Relaxed structures: Fm-3m CaO(100) on Fm-3m Rb2Se(110)

12 cells of CaO(100) on 3 of Rb2Se(110), with [010] along [1-1-2]; the film is strained by +2.1% and −3.7% in the plane and +0.7% along its normal. The learned potential PET-MAD placed the film on the substrate, for up to three pairs of terminations. DFT then relaxed up to 6 Å on each side of the interface, with the rest of the substrate held and the rest of the film rigid, and the same atoms of each slab alone.

The interface (96 Ca, 96 O, 42 Rb and 21 Se atoms), relaxed in r2SCAN+rVV10:
255
Lattice="5.6517 7.9927 0 -11.3034 7.9927 0 0 0 50.4" pbc="T T F"
Rb -8.483 6.105 6.771
Rb -2.832 6.105 6.771
Rb 2.82 6.105 6.771
Rb -8.485 9.875 6.772
Rb -2.833 9.875 6.772
Rb 2.819 9.875 6.772
Se -5.664 7.99 6.979
Se -0.012 7.99 6.979
Se 5.64 7.99 6.979
Se -2.834 3.995 9.528
Se 2.818 3.995 9.528
Se -2.834 11.988 9.528
Rb -0.003 2.016 9.677
Rb -5.657 5.972 9.682
Rb -0.005 5.972 9.682
Rb -5.654 10.008 9.677
Rb -0.003 10.008 9.677
Rb -5.656 13.965 9.682
Se 0 0 12.458
Rb -2.826 1.998 12.458
Rb -8.477 5.995 12.458
Rb -2.826 5.995 12.458
Rb 2.826 5.994 12.458
Se -5.652 7.993 12.458
Se 0 7.993 12.458
Rb -8.477 9.991 12.458
Rb -2.826 9.991 12.458
Rb 0 1.998 15.283
Se -2.826 3.996 15.283
Se 2.826 3.996 15.283
Rb -5.652 5.995 15.283
Rb 0 5.995 15.283
Rb -5.652 9.991 15.283
Rb 0 9.991 15.283
Se -2.826 11.989 15.283
Rb -5.652 13.987 15.283
Se 0 0 18.109
Rb -2.826 1.998 18.109
Rb -8.477 5.995 18.109
Rb -2.826 5.995 18.109
Rb 2.826 5.994 18.109
Se -5.652 7.993 18.109
Se 0 7.993 18.109
Rb -8.477 9.991 18.109
Rb -2.826 9.991 18.109
Rb 0.006 2.051 20.869
Se -2.821 3.998 20.932
Rb -5.655 5.947 20.886
Rb 0.011 5.997 20.941
Rb -5.642 9.983 20.903
Rb -0.009 9.998 20.941
Rb -5.653 13.992 20.895
Se -8.456 12.011 20.972
Se -2.846 11.973 20.971
Se -0.002 0.073 23.606
Se -5.631 7.92 23.619
Rb -2.803 2.023 23.73
Rb -2.809 6.012 23.721
Se 0.007 8.003 23.715
Rb -8.435 9.97 23.687
Rb -2.898 13.976 23.712
Rb 2.911 6.171 23.764
Rb -2.886 9.834 23.78
Ca -0.498 1.096 26.622
Ca -4.828 7.183 26.637
O -2.424 2.468 26.695
O -2.894 5.808 26.7
Ca -1.399 7.834 26.712
O -3.811 12.498 26.745
O 0.892 3.133 26.841
Ca -0.979 4.479 26.843
O 3.641 7.086 26.815
Ca 1.747 8.428 26.781
O -3.314 9.188 26.765
Ca -5.271 10.447 26.788
O -7.145 11.79 26.788
Ca -5.701 13.841 26.755
Ca -4.324 3.811 26.868
O -6.196 5.147 26.871
Ca 2.268 5.112 26.941
Ca -8.032 6.524 26.943
O -0.05 9.861 26.947
Ca -1.917 11.171 26.909
O 0.405 6.415 26.968
O -9.908 7.806 26.955
O -6.685 8.501 26.991
Ca -8.554 9.78 26.971
O -0.547 1.142 29.187
Ca -2.416 2.455 29.163
Ca 0.846 3.119 29.222
O -4.28 3.826 29.191
O -1.028 4.458 29.183
O 2.293 5.123 29.23
Ca -6.157 5.168 29.223
Ca -2.887 5.838 29.158
O -8.07 6.464 29.238
Ca 0.398 6.481 29.233
O -4.758 7.148 29.19
Ca 3.708 7.159 29.177
Ca -9.98 7.802 29.232
O -1.481 7.808 29.188
Ca -6.628 8.48 29.248
O 1.823 8.475 29.193
Ca -3.357 9.122 29.163
O -8.541 9.823 29.248
Ca -0.065 9.796 29.226
O -5.228 10.49 29.177
O -1.953 11.153 29.213
Ca -7.111 11.814 29.213
Ca -3.839 12.471 29.199
O -5.721 13.793 29.173
Ca -0.534 1.148 31.607
O -2.418 2.48 31.607
O 0.879 3.146 31.607
Ca -4.302 3.812 31.607
Ca -1.005 4.478 31.607
O -6.185 5.144 31.607
Ca 2.292 5.144 31.607
O -2.889 5.81 31.607
Ca -8.069 6.476 31.607
O 0.408 6.476 31.607
Ca -4.773 7.142 31.607
O 3.705 7.142 31.607
O -9.953 7.808 31.607
Ca -1.476 7.809 31.607
O -6.656 8.475 31.607
Ca 1.821 8.475 31.607
O -3.36 9.141 31.607
Ca -8.54 9.807 31.607
O -0.063 9.807 31.607
Ca -5.244 10.473 31.607
Ca -1.947 11.139 31.607
O -7.127 11.805 31.607
O -3.831 12.471 31.607
Ca -5.714 13.803 31.607
O -0.534 1.148 34.021
Ca -2.418 2.48 34.021
Ca 0.879 3.146 34.021
O -4.302 3.812 34.021
O -1.005 4.478 34.021
Ca -6.185 5.144 34.021
O 2.292 5.144 34.021
Ca -2.889 5.81 34.021
O -8.069 6.476 34.021
Ca 0.408 6.476 34.021
O -4.773 7.142 34.021
Ca 3.705 7.142 34.021
Ca -9.953 7.808 34.021
O -1.476 7.809 34.021
Ca -6.656 8.475 34.021
O 1.821 8.475 34.021
Ca -3.36 9.141 34.021
O -8.54 9.807 34.021
Ca -0.063 9.807 34.021
O -5.244 10.473 34.021
O -1.947 11.139 34.021
Ca -7.127 11.805 34.021
Ca -3.831 12.471 34.021
O -5.714 13.803 34.021
Ca -0.534 1.148 36.435
O -2.418 2.48 36.435
O 0.879 3.146 36.435
Ca -4.302 3.812 36.435
Ca -1.005 4.478 36.435
O -6.185 5.144 36.435
Ca 2.292 5.144 36.435
O -2.889 5.81 36.435
Ca -8.069 6.476 36.435
O 0.408 6.476 36.435
Ca -4.773 7.142 36.435
O 3.705 7.142 36.435
O -9.953 7.808 36.435
Ca -1.476 7.809 36.435
O -6.656 8.475 36.435
Ca 1.821 8.475 36.435
O -3.36 9.141 36.435
Ca -8.54 9.807 36.435
O -0.063 9.807 36.435
Ca -5.244 10.473 36.435
Ca -1.947 11.139 36.435
O -7.127 11.805 36.435
O -3.831 12.471 36.435
Ca -5.714 13.803 36.435
O -0.534 1.148 38.849
Ca -2.418 2.48 38.849
Ca 0.879 3.146 38.849
O -4.302 3.812 38.849
O -1.005 4.478 38.849
Ca -6.185 5.144 38.849
O 2.292 5.144 38.849
Ca -2.889 5.81 38.849
O -8.069 6.476 38.849
Ca 0.408 6.476 38.849
O -4.773 7.142 38.849
Ca 3.705 7.142 38.849
Ca -9.953 7.808 38.849
O -1.476 7.809 38.849
Ca -6.656 8.475 38.849
O 1.821 8.475 38.849
Ca -3.36 9.141 38.849
O -8.54 9.807 38.849
Ca -0.063 9.807 38.849
O -5.244 10.473 38.849
O -1.947 11.139 38.849
Ca -7.127 11.805 38.849
Ca -3.831 12.471 38.849
O -5.714 13.803 38.849
O -2.418 2.479 41.239
O 0.879 3.145 41.239
O -6.186 5.143 41.239
O -2.889 5.809 41.239
O 0.408 6.475 41.239
O 3.705 7.141 41.239
O -9.954 7.807 41.239
O -6.657 8.473 41.239
O -3.36 9.139 41.239
O -0.063 9.805 41.239
O -7.128 11.804 41.239
O -3.831 12.47 41.239
Ca -0.532 1.149 41.25
Ca -4.3 3.813 41.25
Ca -1.003 4.479 41.25
Ca 2.294 5.145 41.25
Ca -8.068 6.477 41.25
Ca -4.771 7.143 41.25
Ca -1.474 7.809 41.25
Ca 1.823 8.475 41.25
Ca -8.539 9.808 41.25
Ca -5.242 10.474 41.25
Ca -1.945 11.14 41.25
Ca -5.713 13.804 41.25
O -0.533 1.145 43.596
Ca -2.415 2.477 43.631
Ca 0.881 3.143 43.631
O -4.301 3.809 43.596
O -1.004 4.475 43.596
Ca -6.183 5.141 43.631
O 2.293 5.141 43.596
Ca -2.886 5.808 43.631
O -8.069 6.473 43.596
Ca 0.41 6.474 43.631
O -4.772 7.139 43.596
Ca 3.707 7.14 43.631
Ca -9.951 7.806 43.631
O -1.475 7.805 43.596
Ca -6.654 8.472 43.631
O 1.822 8.471 43.596
Ca -3.357 9.138 43.631
O -8.54 9.803 43.596
Ca -0.061 9.804 43.631
O -5.243 10.47 43.596
O -1.946 11.136 43.596
Ca -7.125 11.802 43.631
Ca -3.828 12.468 43.631
O -5.714 13.8 43.596

The strained slab of Fm-3m CaO(100) alone (96 Ca and 96 O atoms), relaxed in r2SCAN+rVV10:
192
Lattice="5.6517 7.9927 0 -11.3034 7.9927 0 0 0 30.24" pbc="T T F"
Ca -0.533 1.148 6.727
Ca -4.301 3.812 6.727
Ca -1.004 4.478 6.727
Ca 2.293 5.144 6.727
Ca -8.068 6.476 6.727
Ca -4.772 7.143 6.727
Ca -1.475 7.809 6.727
Ca 1.822 8.475 6.727
Ca -8.539 9.807 6.727
Ca -5.243 10.473 6.727
Ca -1.946 11.139 6.727
Ca -5.714 13.803 6.727
O -2.417 2.48 6.75
O 0.88 3.146 6.75
O -6.185 5.144 6.75
O -2.888 5.81 6.75
O 0.409 6.476 6.75
O 3.706 7.142 6.75
O -9.953 7.808 6.75
O -6.656 8.474 6.75
O -3.359 9.14 6.75
O -0.062 9.806 6.75
O -7.127 11.805 6.75
O -3.83 12.471 6.75
O -0.533 1.148 9.091
Ca -2.417 2.48 9.101
Ca 0.88 3.146 9.101
O -4.301 3.813 9.091
O -1.004 4.479 9.091
Ca -6.185 5.144 9.101
O 2.293 5.145 9.091
Ca -2.888 5.81 9.101
O -8.069 6.477 9.091
Ca 0.409 6.476 9.101
O -4.772 7.143 9.091
Ca 3.705 7.142 9.101
Ca -9.953 7.809 9.101
O -1.475 7.809 9.091
Ca -6.656 8.475 9.101
O 1.822 8.475 9.091
Ca -3.359 9.141 9.101
O -8.54 9.807 9.091
Ca -0.062 9.807 9.101
O -5.243 10.473 9.091
O -1.946 11.139 9.091
Ca -7.127 11.805 9.101
Ca -3.83 12.471 9.101
O -5.714 13.803 9.091
Ca -0.533 1.149 11.5
O -2.417 2.481 11.5
O 0.88 3.147 11.5
Ca -4.301 3.813 11.5
Ca -1.004 4.479 11.5
O -6.185 5.145 11.5
Ca 2.292 5.145 11.5
O -2.888 5.811 11.5
Ca -8.069 6.477 11.5
O 0.408 6.477 11.5
Ca -4.772 7.143 11.5
O 3.705 7.143 11.5
O -9.953 7.809 11.5
Ca -1.475 7.809 11.5
O -6.656 8.476 11.5
Ca 1.821 8.476 11.5
O -3.359 9.142 11.5
Ca -8.54 9.808 11.5
O -0.062 9.808 11.5
Ca -5.243 10.474 11.5
Ca -1.946 11.14 11.5
O -7.127 11.806 11.5
O -3.83 12.472 11.5
Ca -5.714 13.804 11.5
O -0.533 1.149 13.914
Ca -2.417 2.481 13.914
Ca 0.88 3.147 13.914
O -4.301 3.813 13.914
O -1.004 4.479 13.914
Ca -6.185 5.145 13.914
O 2.292 5.145 13.914
Ca -2.888 5.811 13.914
O -8.069 6.477 13.914
Ca 0.408 6.477 13.914
O -4.772 7.143 13.914
Ca 3.705 7.143 13.914
Ca -9.953 7.809 13.914
O -1.475 7.809 13.914
Ca -6.656 8.476 13.914
O 1.821 8.476 13.914
Ca -3.359 9.142 13.914
O -8.54 9.808 13.914
Ca -0.062 9.808 13.914
O -5.243 10.474 13.914
O -1.946 11.14 13.914
Ca -7.127 11.806 13.914
Ca -3.83 12.472 13.914
O -5.714 13.804 13.914
Ca -0.533 1.149 16.328
O -2.417 2.481 16.328
O 0.88 3.147 16.328
Ca -4.301 3.813 16.328
Ca -1.004 4.479 16.328
O -6.185 5.145 16.328
Ca 2.292 5.145 16.328
O -2.888 5.811 16.328
Ca -8.069 6.477 16.328
O 0.408 6.477 16.328
Ca -4.772 7.143 16.328
O 3.705 7.143 16.328
O -9.953 7.809 16.328
Ca -1.475 7.809 16.328
O -6.656 8.476 16.328
Ca 1.821 8.476 16.328
O -3.359 9.142 16.328
Ca -8.54 9.808 16.328
O -0.062 9.808 16.328
Ca -5.243 10.474 16.328
Ca -1.946 11.14 16.328
O -7.127 11.806 16.328
O -3.83 12.472 16.328
Ca -5.714 13.804 16.328
O -0.533 1.149 18.742
Ca -2.417 2.481 18.742
Ca 0.88 3.147 18.742
O -4.301 3.813 18.742
O -1.004 4.479 18.742
Ca -6.185 5.145 18.742
O 2.292 5.145 18.742
Ca -2.888 5.811 18.742
O -8.069 6.477 18.742
Ca 0.408 6.477 18.742
O -4.772 7.143 18.742
Ca 3.705 7.143 18.742
Ca -9.953 7.809 18.742
O -1.475 7.809 18.742
Ca -6.656 8.476 18.742
O 1.821 8.476 18.742
Ca -3.359 9.142 18.742
O -8.54 9.808 18.742
Ca -0.062 9.808 18.742
O -5.243 10.474 18.742
O -1.946 11.14 18.742
Ca -7.127 11.806 18.742
Ca -3.83 12.472 18.742
O -5.714 13.804 18.742
Ca -0.532 1.15 21.143
O -2.418 2.48 21.132
O 0.879 3.146 21.132
Ca -4.299 3.814 21.143
Ca -1.003 4.48 21.143
O -6.186 5.144 21.132
Ca 2.294 5.146 21.143
O -2.889 5.81 21.132
Ca -8.067 6.478 21.143
O 0.408 6.476 21.132
Ca -4.77 7.144 21.143
O 3.705 7.142 21.132
O -9.953 7.808 21.132
Ca -1.473 7.811 21.143
O -6.656 8.474 21.132
Ca 1.823 8.476 21.143
O -3.36 9.14 21.132
Ca -8.538 9.809 21.143
O -0.063 9.806 21.132
Ca -5.241 10.475 21.143
Ca -1.944 11.141 21.143
O -7.127 11.805 21.132
O -3.831 12.471 21.132
Ca -5.712 13.805 21.143
O -0.533 1.146 23.489
Ca -2.415 2.478 23.524
Ca 0.882 3.144 23.524
O -4.301 3.81 23.489
O -1.004 4.476 23.489
Ca -6.183 5.142 23.524
O 2.293 5.142 23.489
Ca -2.886 5.809 23.524
O -8.069 6.474 23.489
Ca 0.411 6.475 23.524
O -4.772 7.14 23.489
Ca 3.708 7.141 23.524
Ca -9.951 7.807 23.524
O -1.475 7.806 23.489
Ca -6.654 8.473 23.524
O 1.822 8.472 23.489
Ca -3.357 9.139 23.524
O -8.539 9.804 23.489
Ca -0.06 9.805 23.524
O -5.243 10.47 23.489
O -1.946 11.136 23.489
Ca -7.125 11.803 23.524
Ca -3.828 12.469 23.524
O -5.714 13.801 23.489
